Relaxed structures from a DFT study of amorphous W45B30N25; melt-quenched

They can include metastable forms, forms that only their symmetry keeps from distorting, and reference structures, such as a clean host or a free molecule. Many lattices were held, and may come from another functional. Learned potentials proposed many of the starting structures, and made any amorphous part.

A cell of the glass (42 B, 35 N and 63 W atoms), relaxed in PBEsol with its volume free:
140
Lattice="11.596 0 0 0 11.596 0 0 0 11.596" pbc="T T T"
B 7.673 8.31 0.265
N 2.296 3.564 0.487
W 10.946 2.09 0.55
N 5.143 3.327 0.564
B 10.976 4.377 0.649
N 10.108 7.379 0.934
B 3.122 0.687 0.969
W 11.07 10.63 1.015
B 8.706 6.779 1.124
W 5.654 5.348 1.2
W 8.147 1.559 1.264
W 8.78 4.33 1.254
W 2.875 8.397 1.272
N 1.434 10.092 1.254
B 8.054 9.465 1.402
B 6.207 0.6 1.455
N 9.912 0.551 1.552
W 5.9 8.23 1.565
B 10.427 8.552 1.725
W 4.639 10.679 1.661
B 3.796 6.381 1.802
W 2.389 2.285 2.034
N 9.398 9.534 1.988
B 6.896 10.486 2.082
N 0.432 2.466 2.225
W 11.071 6.072 2.241
W 5.984 2.938 2.391
N 8.881 6.073 2.447
N 3.999 3.177 2.643
N 9.128 2.908 2.651
N 6.184 6.558 2.773
W 0.758 8.736 2.759
W 2.273 11.083 2.808
N 1.197 6.703 3.108
B 2.682 6.684 3.087
W 9.05 11.15 3.205
B 5.771 9.708 3.438
W 6.42 0.436 3.565
N 10.913 4.612 3.642
N 2.206 1.25 3.747
W 10.963 2.708 3.728
W 4.39 4.975 3.726
W 7.465 5.234 3.713
W 3.55 8.876 3.792
B 4.433 10.953 4.041
N 9.803 1.08 4.325
W 8.135 2.279 4.297
W 4.013 2.055 4.356
W 5.797 7.579 4.496
B 6.145 3.617 4.632
N 10.96 7.83 4.562
B 1.614 9.867 4.556
N 3.019 3.905 4.72
B 3.558 6.827 4.71
N 9.339 10.051 4.767
W 10.704 5.959 5.048
W 1.436 7.527 5.068
W 7.276 9.933 5.167
N 8.791 5.297 5.312
N 0.304 2.135 5.366
B 5.881 5.357 5.352
B 4.804 9.772 5.438
W 1.562 0.508 5.472
B 7.216 0.664 5.612
N 0.936 5.47 5.609
B 6.328 2.228 5.655
B 7.659 7.916 5.827
W 1.598 3.552 5.916
B 4.357 5.942 5.975
W 9.412 0.099 6.116
W 5.084 0.295 6.088
W 9.867 8.709 6.12
N 11.442 11.334 6.243
W 4.543 3.6 6.378
B 3.125 1.695 6.512
W 7.443 4.192 6.461
W 3.654 8.048 6.717
W 1.114 9.695 6.757
B 7.107 11.194 6.96
W 8.906 6.455 7.053
W 6.176 6.869 7.119
N 1.637 7.602 7.173
B 4.354 10.135 7.241
W 11.582 1.446 7.51
W 7.711 1.733 7.513
N 8.931 3.396 7.542
N 2.915 9.854 7.542
W 0.914 5.566 7.645
N 11.061 9.033 7.688
B 4.245 1.586 7.804
N 0.369 3.411 7.774
W 7.652 9.222 7.872
N 9.62 0.897 7.961
B 5.369 8.967 8.015
B 6.124 4.903 8.123
W 2.533 0.144 8.18
W 2.495 3.117 8.336
W 3.962 5.481 8.334
B 10.474 5.757 8.719
W 5.594 2.937 8.847
B 4.561 7.626 8.814
W 5.639 11.347 8.771
B 7.589 7.183 8.87
W 9.901 8.142 9.072
W 2.146 7.339 9.234
B 8.849 6.136 9.285
B 5.897 6.501 9.282
W 0.282 10.118 9.297
B 0.76 0.759 9.393
W 8.978 3.96 9.366
B 3.853 1.601 9.487
N 7.508 2.469 9.541
B 2.131 5.024 9.521
N 7.266 10.256 9.528
B 0.151 6.504 9.598
N 9.762 10.138 9.553
W 0.013 3.941 9.766
W 10.145 0.508 9.874
B 5.676 4.974 9.934
W 6.151 8.623 10.116
N 1.718 9.149 10.197
N 10.154 2.588 10.292
B 7.24 1.355 10.484
W 3.812 3.967 10.759
B 4.791 10.568 10.772
W 2.088 1.805 10.888
B 10.25 9.725 10.858
B 0.434 0.399 11.026
N 8.358 0.574 11.021
W 10.183 6.01 11.018
W 7.362 6.287 10.996
W 4.275 6.824 11.114
W 2.663 10.705 11.129
W 6.919 3.476 11.254
W 0.299 8.037 11.315
W 5.006 1.297 11.351
N 2.189 7.073 11.391
W 6.918 10.764 11.421
B 4.458 9.103 11.544
W 1.38 5.228 11.592

A cell of the glass (42 B, 35 N and 63 W atoms), relaxed in PBEsol with its volume free:
140
Lattice="11.5095 0 0 0 11.5095 0 0 0 11.5095" pbc="T T T"
W 1.716 10.051 0.025
N 1.236 3.829 0.1
N 4.816 5.726 0.076
B 9.197 6.102 0.109
B 10.757 9.392 0.078
W 1.159 5.934 0.324
W 8.279 10.001 0.368
B 7.862 0.789 0.539
B 9.312 3.809 0.558
W 5.018 9.565 0.883
W 3.508 6.95 1.014
B 0.807 0.05 1.27
N 10.412 3.271 1.262
W 3.794 0.299 1.352
B 5.778 2.116 1.383
B 9.126 0.393 1.508
W 5.494 4.399 1.502
W 10.404 7.501 1.478
N 2.924 9.908 1.692
N 8.904 8.802 1.846
N 6.757 9.765 1.839
W 11.026 1.548 2.039
B 2.736 5.061 1.991
W 8.389 5.328 2.028
N 11.434 5.766 2.01
B 1.807 1.313 2.052
W 8.184 2.447 2.142
W 3.467 2.819 2.151
W 0.75 3.874 2.182
N 4.616 8.125 2.308
W 6.443 0.198 2.38
N 6.558 5.909 2.405
W 10.369 10.265 2.401
B 3.195 8.707 2.663
W 1.398 6.828 2.995
B 0.505 8.842 3.112
N 9.3 6.746 3.181
W 1.63 10.837 3.191
N 4.772 11.21 3.233
B 9.407 0.835 3.29
N 4.746 3.737 3.459
W 7.922 9.383 3.47
W 5.481 6.992 3.628
B 8.718 3.832 3.778
W 10.504 5.181 3.849
B 11.138 0.391 3.981
W 6.607 4.373 4.032
N 3.084 9.393 4
W 1.52 1.969 4.112
B 3.749 10.665 4.129
B 3.682 1.902 4.302
W 2.873 4.425 4.291
W 10.543 7.898 4.485
B 11.436 10.083 4.524
N 7.202 11.172 4.485
W 7.615 1.745 4.573
B 0.619 3.931 4.576
N 4.061 6.131 4.634
B 5.157 2.79 4.721
N 6.306 8.402 4.653
W 10.313 2.523 4.8
B 2.726 6.749 4.773
W 7.971 7.01 4.772
B 2.925 0.466 5.003
W 5.285 0.545 5.094
W 9.269 11.152 5.084
W 1.65 8.651 5.287
B 8.945 9.005 5.508
N 6.795 5.605 5.63
W 0.769 5.929 5.73
W 8.595 4.345 5.937
B 9.998 6.092 5.896
W 0.746 0.219 5.985
W 6.957 9.572 6.105
W 4.858 5.012 6.246
W 3.519 2.393 6.478
B 2.572 4.66 6.518
W 6.362 2.839 6.7
W 10.772 9.508 6.741
N 10.217 0.019 6.833
W 0.832 3.126 6.765
N 3.181 8.931 6.827
N 5.489 10.883 6.799
W 3.395 10.837 6.894
B 10.966 7.178 7.028
B 10.168 2.944 7.089
N 4.852 6.756 7.217
W 2.906 6.921 7.176
W 8.829 7.523 7.204
W 8.55 1.263 7.368
B 0.846 8.117 7.405
N 6.837 8.238 7.55
B 8.593 3.512 7.834
B 1.278 5.098 7.77
N 7.731 10.772 7.832
N 6.525 1.365 8.01
W 10.4 5.137 7.967
B 5.883 7.313 8.04
B 1.297 10.894 7.991
B 6.324 11.326 8.038
N 3.883 0.887 8.086
N 5.466 4.21 8.161
W 11.088 0.811 8.5
W 3.254 4.318 8.535
N 9.609 9.168 8.463
W 2.134 1.646 8.692
W 2.518 9.031 8.845
B 8.338 9.832 8.762
N 8.734 6.466 8.884
W 4.958 2.322 9.081
W 0.859 6.81 9.215
W 0.006 9.517 9.373
N 5.735 10.85 9.354
N 9.184 0.792 9.477
N 5.834 6.971 9.483
W 0.893 3.854 9.649
W 9.395 2.909 9.7
B 1.341 11.328 9.774
N 7.77 4.446 9.942
W 3.788 6.715 9.912
W 3.732 11.197 9.945
N 10.486 4.523 9.96
W 5.77 4.843 10.03
B 8.301 5.79 10.067
W 5.73 9 10.061
N 7.864 9.24 10.055
N 11.229 2.038 10.213
W 9.668 7.79 10.231
B 8.036 1.063 10.298
B 10.75 5.822 10.532
B 3.56 8.796 10.801
B 2.073 7.852 10.931
B 3.701 1.777 10.997
W 10.75 0.12 11.108
W 5.943 0.533 11.053
W 7.317 2.943 11.245
B 0.344 8.086 11.209
B 5.098 2.807 11.335
W 3.297 4.175 11.28
W 1.518 1.772 11.409

A cell of the glass (42 B, 35 N and 63 W atoms), relaxed in PBEsol with its volume free:
140
Lattice="11.6132 0 0 0 11.6132 0 0 0 11.6132" pbc="T T T"
W 10.364 9.989 0.044
W 5.204 4.181 0.211
W 9.84 4.96 0.189
W 7.252 6.252 0.269
W 4.739 10.956 0.28
W 7.991 11.478 0.548
N 3.026 0.374 0.582
B 0.572 1.5 0.728
N 5.236 6.272 0.661
N 11.574 6.126 0.844
B 9.175 6.999 0.904
B 0.385 3.148 1.012
W 5.123 8.315 1.031
N 4.16 2.73 1.202
W 3.295 5.951 1.254
W 1.405 10.955 1.305
W 9.917 2.354 1.463
W 5.888 1.72 1.589
B 2.97 8.033 1.605
W 7.592 3.782 1.651
B 6.27 10.081 1.762
B 1.416 8.679 1.92
W 8.34 8.716 2.004
N 10.332 9.449 2.033
W 10.967 7.534 2.195
W 3.332 1.202 2.343
W 11.346 4.713 2.49
B 7.512 10.828 2.634
W 9.825 11.33 2.566
W 8.832 5.873 2.729
W 5.957 6.141 2.657
N 2.074 5.395 2.835
N 0.235 11.494 2.813
W 0.704 1.873 2.949
W 4.703 3.761 2.949
W 3.313 9.861 2.932
B 4.116 7.594 3.066
W 7.914 1.494 3.205
B 9.268 3.563 3.247
N 2.654 2.941 3.251
B 1.804 4.114 3.437
B 10.089 1.822 3.627
W 1.946 7.244 3.592
W 5.578 11.544 3.616
W 5.953 8.928 3.657
W 0.351 9.663 3.661
B 7.691 7.569 3.857
N 3.618 0.046 4.037
B 5.891 2.205 3.983
B 11.243 6.357 4.058
B 0.352 3.715 4.367
W 7.318 4.125 4.439
N 5.482 5.159 4.456
W 9.814 7.969 4.649
B 3.884 8.416 4.648
N 10.215 10.103 4.669
W 8.227 10.511 4.675
B 8.257 6.304 4.84
B 9.226 0.88 4.925
W 1.826 0.041 4.988
B 2.381 9.255 4.979
B 9.002 2.682 5.082
N 1.178 8.315 5.113
W 10.01 4.823 5.244
W 2.218 2.881 5.323
B 11.153 11.02 5.412
W 11.184 1.848 5.525
W 6.135 6.808 5.471
N 5.034 8.714 5.573
W 4.943 3.435 5.677
W 4.32 0.884 5.833
W 7.039 1.349 5.817
N 3.256 4.608 5.996
B 0.347 3.983 6.057
B 7.852 5.524 6.232
W 0.351 6.651 6.217
W 6.254 10.19 6.343
N 10.713 8.256 6.497
W 0.764 9.581 6.626
B 9.179 1.666 6.678
B 0.201 0.167 6.838
W 3.535 10.024 6.798
N 8.383 10.403 6.951
N 10.406 5.772 7.129
B 3.296 2.486 7.347
W 7.84 3.576 7.293
N 5.505 7.007 7.336
B 8.269 0.188 7.395
W 4.399 5.421 7.437
B 1.796 11.423 7.376
N 5.926 4.25 7.462
W 1.841 4.542 7.489
B 5.724 0.297 7.64
B 10.678 1.297 7.552
N 1.696 6.543 7.659
B 10.456 8.579 7.895
B 8.144 9.249 7.875
W 1.211 1.928 8.005
W 10.678 3.876 7.955
W 5.384 2.425 8.204
B 7.176 1.242 8.303
W 8.751 6.098 8.313
N 3.904 8.73 8.309
N 6.777 9.297 8.271
W 3.562 0.506 8.435
B 4.707 7.497 8.438
N 9.117 8.285 8.414
N 11.559 9.355 8.473
W 9.209 1.72 9.016
W 2.126 9.715 9.15
W 5.233 9.991 9.088
W 11.37 11.343 9.084
N 4.531 6.338 9.347
B 0.839 4.068 9.378
W 6.428 5.059 9.406
B 8.761 4.077 9.527
W 2.478 6.072 9.548
W 3.008 3.123 9.643
N 9.871 5.143 9.59
N 7.422 6.755 9.808
N 2.175 7.937 9.912
N 5.098 3.274 10.022
N 3.611 10.923 10.093
W 2.005 0.643 10.469
W 6.925 2.249 10.518
B 9.917 0.25 10.597
W 11.379 2.512 10.559
W 8.802 8 10.598
N 10.753 8.137 10.779
N 5.202 9.169 10.926
B 0.819 10.336 10.893
B 8.99 3.09 11.04
B 7.636 4.273 11.077
N 3.16 4.702 11.12
B 8.991 1.48 11.212
B 11.546 0.251 11.347
N 8.307 9.724 11.275
N 6.073 0.685 11.404
W 0.946 7.991 11.417
W 1.149 4.93 11.465
